Relaxed structures: R-3m PdCoO2(0001) on Pnna SnWO4(100)

8 cells of PdCoO2(0001) on 1 of SnWO4(100), with [10-10] along [001]; the film is strained by +3.5% and +2.1% in the plane and −0.9% along its normal. The learned potential PET-MAD placed the film on the substrate, for up to three pairs of terminations. DFT then relaxed up to 6 Å on each side of the interface, with the rest of the substrate held and the rest of the film rigid, and the same atoms of each slab alone.

The interface (16 Co, 96 O, 16 Pd, 16 Sn and 16 W atoms), relaxed in r2SCAN+rVV10:
160
Lattice="4.9797 0 0 0 11.6671 0 0 0 48" pbc="T T F"
O 0.486 1.613 7.437
O 2.009 4.196 7.436
O 4.96 8.176 7.95
O 2.468 9.309 7.906
W 1.245 2.907 8.367
Sn 4.011 0.006 8.537
Sn 3.47 5.825 8.525
W 1.243 8.745 8.984
O 2.51 2.122 9.363
O 4.956 3.699 9.352
O 1.984 6.969 9.433
O 0.518 10.527 9.442
O 4.588 1.288 10.419
O 2.89 4.541 10.42
O 2.483 9.29 10.742
O 0.025 8.203 10.764
W 3.737 2.914 10.925
Sn 1.376 5.947 11.38
Sn 1.118 11.547 11.38
W 3.736 8.75 11.889
O 2.514 2.351 12.095
O 4.966 3.478 12.089
O 2.995 7.033 12.255
O 4.471 10.469 12.254
O 0.492 1.216 13.375
O 1.998 4.617 13.375
O 4.978 8.193 13.523
O 2.491 9.308 13.523
W 1.245 2.917 13.716
Sn 3.877 0 14.213
Sn 3.593 5.833 14.213
W 1.245 8.75 14.711
O 2.491 2.359 14.904
O 4.978 3.474 14.904
O 1.998 7.05 15.051
O 0.492 10.451 15.051
O 4.487 1.216 16.157
O 2.982 4.617 16.157
O 0.001 8.193 16.305
O 2.489 9.308 16.305
W 3.735 2.917 16.498
Sn 1.103 0 16.995
Sn 1.387 5.833 16.995
W 3.735 8.75 17.492
O 2.489 2.359 17.685
O 0.001 3.474 17.685
O 2.982 7.05 17.833
O 4.487 10.451 17.833
O 0.492 1.216 18.939
O 1.998 4.617 18.939
O 4.978 8.193 19.087
O 2.491 9.308 19.087
W 1.245 2.917 19.28
Sn 3.877 0 19.777
Sn 3.593 5.833 19.777
W 1.245 8.75 20.274
O 2.491 2.359 20.467
O 4.978 3.474 20.467
O 1.998 7.05 20.615
O 0.492 10.451 20.615
O 4.487 1.216 21.721
O 2.982 4.617 21.721
O 0.001 8.193 21.869
O 2.489 9.308 21.869
W 3.735 2.917 22.061
Sn 1.103 0 22.559
Sn 1.387 5.833 22.559
W 3.735 8.75 23.056
O 2.489 2.359 23.249
O 0.001 3.474 23.249
O 2.982 7.05 23.397
O 4.487 10.451 23.397
O 0.53 1.188 24.545
O 1.962 4.637 24.545
O 0.113 8.053 24.533
O 2.391 9.434 24.54
W 1.251 2.913 24.866
Sn 3.86 0.035 25.388
Sn 3.647 5.776 25.352
W 1.258 8.726 25.763
O 2.491 2.381 26.057
O 4.967 3.453 26.06
O 2.49 7.401 26.294
O 4.948 10.019 26.326
O 0.131 7.67 27.176
O 2.379 9.797 27.157
O 2.962 4.675 27.334
O 4.608 1.222 27.351
W 3.763 2.939 27.669
W 3.77 8.776 27.811
Sn 1.1 0.4 28.711
Sn 1.663 5.764 28.693
O 2.469 2.259 28.787
O 4.879 3.505 28.92
O 2.886 7.657 28.943
O 4.586 9.794 29
Pd 0.162 6.478 30.836
Pd 2.395 11.014 30.837
Pd 4.958 0.783 30.902
Pd 2.519 2.23 30.905
Pd 0.017 3.608 30.94
Pd 2.57 5.048 30.906
Pd 2.651 7.914 30.965
Pd 4.886 9.59 30.978
O 2.521 2.194 32.917
O 0.032 3.651 32.931
O 0.043 6.559 32.943
O 2.523 8.021 32.938
O 0.026 9.495 32.945
O 2.513 10.952 32.94
O 0.018 0.733 32.998
O 2.534 5.107 32.999
Co 1.685 0.728 33.88
Co 4.186 2.188 33.882
Co 1.706 3.655 33.879
Co 4.188 5.113 33.887
Co 1.698 6.558 33.888
Co 4.191 8.022 33.87
Co 1.699 9.49 33.865
Co 4.177 10.951 33.889
O 3.354 0.739 34.809
O 0.869 2.192 34.806
O 3.361 3.65 34.808
O 0.879 5.103 34.811
O 3.37 6.572 34.809
O 0.871 8.03 34.799
O 3.354 9.476 34.801
O 0.872 10.938 34.81
Pd 3.359 0.734 36.799
Pd 0.869 2.192 36.799
Pd 3.359 3.65 36.799
Pd 0.869 5.109 36.799
Pd 3.359 6.567 36.799
Pd 0.869 8.026 36.799
Pd 3.359 9.484 36.799
Pd 0.869 10.942 36.799
O 3.356 0.737 38.767
O 0.866 2.195 38.767
O 3.356 3.654 38.767
O 0.866 5.112 38.767
O 3.356 6.571 38.767
O 0.866 8.029 38.767
O 3.356 9.487 38.767
O 0.866 10.946 38.767
Co 0.04 0.737 39.721
Co 2.53 2.196 39.721
Co 0.04 3.654 39.721
Co 2.53 5.112 39.721
Co 0.04 6.571 39.721
Co 2.53 8.029 39.721
Co 0.04 9.487 39.721
Co 2.53 10.946 39.721
O 1.704 0.737 40.557
O 4.193 2.196 40.557
O 1.704 3.654 40.557
O 4.193 5.112 40.557
O 1.704 6.571 40.557
O 4.193 8.029 40.557
O 1.704 9.488 40.557
O 4.193 10.946 40.557

The strained slab of R-3m PdCoO2(0001) alone (16 Co, 32 O and 16 Pd atoms), relaxed in r2SCAN+rVV10:
64
Lattice="4.9797 0 0 0 11.6671 0 0 0 23.04" pbc="T T F"
Pd 0.05 0.726 6.712
Pd 2.539 2.18 6.713
Pd 0.048 3.638 6.711
Pd 2.539 5.105 6.712
Pd 0.05 6.564 6.712
Pd 2.54 8.014 6.712
Pd 0.05 9.471 6.713
Pd 2.54 10.932 6.712
O 0.031 0.722 8.738
O 2.521 2.18 8.737
O 0.031 3.639 8.737
O 2.521 5.098 8.737
O 0.031 6.556 8.738
O 2.521 8.014 8.738
O 0.031 9.472 8.738
O 2.521 10.931 8.738
Co 1.696 0.722 9.664
Co 4.186 2.181 9.664
Co 1.696 3.639 9.663
Co 4.186 5.097 9.664
Co 1.696 6.555 9.664
Co 4.186 8.014 9.664
Co 1.696 9.472 9.664
Co 4.186 10.931 9.664
O 3.361 0.722 10.594
O 0.871 2.181 10.594
O 3.361 3.639 10.594
O 0.871 5.097 10.594
O 3.361 6.555 10.594
O 0.871 8.014 10.594
O 3.361 9.472 10.594
O 0.871 10.931 10.594
Pd 3.359 0.724 12.589
Pd 0.869 2.182 12.589
Pd 3.359 3.641 12.589
Pd 0.869 5.099 12.589
Pd 3.359 6.557 12.589
Pd 0.869 8.016 12.589
Pd 3.359 9.474 12.589
Pd 0.869 10.932 12.589
O 3.356 0.727 14.557
O 0.866 2.185 14.557
O 3.356 3.644 14.557
O 0.866 5.102 14.557
O 3.356 6.561 14.557
O 0.866 8.019 14.557
O 3.356 9.477 14.557
O 0.866 10.936 14.557
Co 0.04 0.727 15.51
Co 2.53 2.186 15.51
Co 0.04 3.644 15.51
Co 2.53 5.102 15.51
Co 0.04 6.561 15.51
Co 2.53 8.019 15.51
Co 0.04 9.477 15.51
Co 2.53 10.936 15.51
O 1.704 0.728 16.347
O 4.194 2.186 16.347
O 1.704 3.644 16.347
O 4.194 5.103 16.347
O 1.704 6.561 16.347
O 4.194 8.019 16.347
O 1.704 9.478 16.347
O 4.194 10.936 16.347

The interface (16 Co, 96 O, 16 Pd, 16 Sn and 16 W atoms), relaxed in r2SCAN+rVV10:
160
Lattice="4.9797 0 0 0 11.6671 0 0 0 48" pbc="T T F"
O 0.486 1.613 7.419
O 2.009 4.196 7.418
O 4.96 8.176 7.931
O 2.468 9.309 7.888
W 1.245 2.907 8.349
Sn 4.011 0.006 8.519
Sn 3.47 5.825 8.508
W 1.243 8.745 8.966
O 2.51 2.122 9.345
O 4.956 3.699 9.334
O 1.984 6.969 9.415
O 0.518 10.527 9.424
O 4.588 1.288 10.401
O 2.89 4.541 10.402
O 0.025 8.203 10.745
O 2.483 9.29 10.724
W 3.737 2.914 10.907
Sn 1.376 5.947 11.362
Sn 1.118 11.547 11.361
W 3.736 8.75 11.871
O 2.514 2.351 12.077
O 4.966 3.478 12.071
O 2.995 7.033 12.237
O 4.471 10.469 12.236
O 0.492 1.216 13.357
O 1.998 4.617 13.357
O 4.978 8.193 13.505
O 2.491 9.308 13.505
W 1.245 2.917 13.698
Sn 3.877 0 14.195
Sn 3.593 5.833 14.195
W 1.245 8.75 14.693
O 2.491 2.359 14.885
O 4.978 3.474 14.885
O 1.998 7.05 15.033
O 0.492 10.451 15.033
O 4.487 1.216 16.139
O 2.982 4.617 16.139
O 0.001 8.193 16.287
O 2.489 9.308 16.287
W 3.735 2.917 16.48
Sn 1.103 0 16.977
Sn 1.387 5.833 16.977
W 3.735 8.75 17.474
O 2.489 2.359 17.667
O 0.001 3.474 17.667
O 2.982 7.05 17.815
O 4.487 10.451 17.815
O 0.492 1.216 18.921
O 1.998 4.617 18.921
O 4.978 8.193 19.069
O 2.491 9.308 19.069
W 1.245 2.917 19.262
Sn 3.877 0 19.759
Sn 3.593 5.833 19.759
W 1.245 8.75 20.256
O 2.491 2.359 20.449
O 4.978 3.474 20.449
O 1.998 7.05 20.597
O 0.492 10.451 20.597
O 4.487 1.216 21.703
O 2.982 4.617 21.703
O 0.001 8.193 21.851
O 2.489 9.308 21.851
W 3.735 2.917 22.043
Sn 1.103 0 22.541
Sn 1.387 5.833 22.541
W 3.735 8.75 23.038
O 2.489 2.359 23.231
O 0.001 3.474 23.231
O 2.982 7.05 23.379
O 4.487 10.451 23.379
O 0.572 1.172 24.512
O 2.041 4.604 24.464
O 4.856 8.239 24.692
O 2.381 9.354 24.66
W 1.347 2.893 24.825
Sn 3.984 11.636 25.372
Sn 3.532 5.809 25.481
O 4.903 3.505 25.81
W 1.203 8.69 25.836
O 1.938 7.063 26.023
O 2.505 2.417 26.086
O 0.443 10.409 26.353
O 3 4.705 27.211
O 4.704 7.797 27.369
O 4.621 1.299 27.463
W 4.078 3.025 27.56
O 2.169 9.146 27.634
O 0.364 4.003 28.383
Sn 0.989 11.214 28.419
W 3.533 8.349 28.576
O 2.622 6.751 28.748
O 2.821 2.902 28.835
O 4.358 9.942 28.858
Sn 2.098 4.844 29.123
O 3.636 8.159 30.682
O 3.535 5.158 30.792
O 1.125 6.588 30.799
O 1.191 9.651 30.823
O 1.156 0.844 30.904
O 1.229 3.866 30.858
O 3.641 11.12 30.934
O 3.657 2.293 30.983
Co 2.78 6.677 31.724
Co 0.341 8.152 31.697
Co 2.818 9.638 31.747
Co 2.828 0.854 31.822
Co 0.327 2.287 31.797
Co 0.32 5.242 31.795
Co 0.336 11.061 31.793
Co 2.833 3.751 31.858
O 1.981 8.136 32.65
O 4.508 0.861 32.74
O 1.986 2.315 32.745
O 4.504 3.772 32.732
O 1.971 5.276 32.723
O 4.448 6.709 32.658
O 4.497 9.568 32.675
O 2.004 11.03 32.725
Pd 4.495 0.864 34.701
Pd 1.987 2.313 34.702
Pd 4.488 3.775 34.695
Pd 1.976 5.263 34.692
Pd 4.462 6.7 34.66
Pd 1.98 8.139 34.658
Pd 4.49 9.581 34.667
Pd 2.002 11.039 34.692
O 4.477 0.855 36.679
O 1.987 2.313 36.679
O 4.477 3.771 36.679
O 1.987 5.23 36.679
O 4.477 6.688 36.679
O 1.987 8.146 36.679
O 4.477 9.605 36.679
O 1.987 11.063 36.679
Co 1.162 0.855 37.604
Co 3.652 2.313 37.604
Co 1.162 3.771 37.604
Co 3.652 5.23 37.604
Co 1.162 6.688 37.604
Co 3.652 8.146 37.604
Co 1.162 9.605 37.604
Co 3.652 11.063 37.604
O 2.828 0.855 38.515
O 0.338 2.314 38.515
O 2.828 3.772 38.515
O 0.338 5.231 38.515
O 2.828 6.689 38.515
O 0.338 8.147 38.515
O 2.828 9.606 38.515
O 0.338 11.064 38.515
Pd 2.834 0.865 40.558
Pd 0.344 2.323 40.558
Pd 2.834 3.782 40.558
Pd 0.344 5.24 40.558
Pd 2.834 6.699 40.558
Pd 0.344 8.157 40.558
Pd 2.834 9.615 40.558
Pd 0.344 11.074 40.558

The strained slab of R-3m PdCoO2(0001) alone (16 Co, 32 O and 16 Pd atoms), relaxed in r2SCAN+rVV10:
64
Lattice="4.9797 0 0 0 11.6671 0 0 0 23.04" pbc="T T F"
O 1.158 0.853 6.691
O 3.648 2.311 6.691
O 1.158 3.769 6.691
O 3.648 5.228 6.691
O 1.158 6.686 6.69
O 3.648 8.144 6.69
O 1.158 9.603 6.691
O 3.648 11.061 6.69
Co 2.821 0.852 7.544
Co 0.331 2.311 7.544
Co 2.821 3.769 7.544
Co 0.331 5.228 7.544
Co 2.821 6.686 7.544
Co 0.331 8.144 7.544
Co 2.821 9.603 7.544
Co 0.331 11.061 7.544
O 4.487 0.852 8.491
O 1.997 2.311 8.491
O 4.487 3.769 8.491
O 1.997 5.228 8.491
O 4.487 6.686 8.491
O 1.997 8.144 8.491
O 4.487 9.603 8.491
O 1.997 11.061 8.491
Pd 4.483 0.852 10.464
Pd 1.994 2.31 10.464
Pd 4.483 3.769 10.464
Pd 1.994 5.227 10.464
Pd 4.483 6.685 10.464
Pd 1.994 8.144 10.464
Pd 4.483 9.602 10.464
Pd 1.994 11.06 10.464
O 4.481 0.851 12.461
O 1.991 2.31 12.461
O 4.481 3.768 12.461
O 1.991 5.226 12.461
O 4.481 6.685 12.461
O 1.991 8.143 12.461
O 4.481 9.601 12.461
O 1.991 11.06 12.461
Co 1.166 0.851 13.386
Co 3.656 2.309 13.386
Co 1.166 3.768 13.386
Co 3.656 5.226 13.386
Co 1.166 6.685 13.386
Co 3.656 8.143 13.386
Co 1.166 9.601 13.386
Co 3.656 11.06 13.386
O 2.831 0.852 14.296
O 0.341 2.31 14.296
O 2.831 3.769 14.296
O 0.341 5.227 14.296
O 2.831 6.686 14.296
O 0.341 8.144 14.296
O 2.831 9.602 14.296
O 0.341 11.061 14.296
Pd 2.837 0.862 16.34
Pd 0.348 2.32 16.34
Pd 2.837 3.778 16.34
Pd 0.348 5.237 16.34
Pd 2.837 6.695 16.34
Pd 0.348 8.153 16.34
Pd 2.837 9.612 16.34
Pd 0.348 11.07 16.34
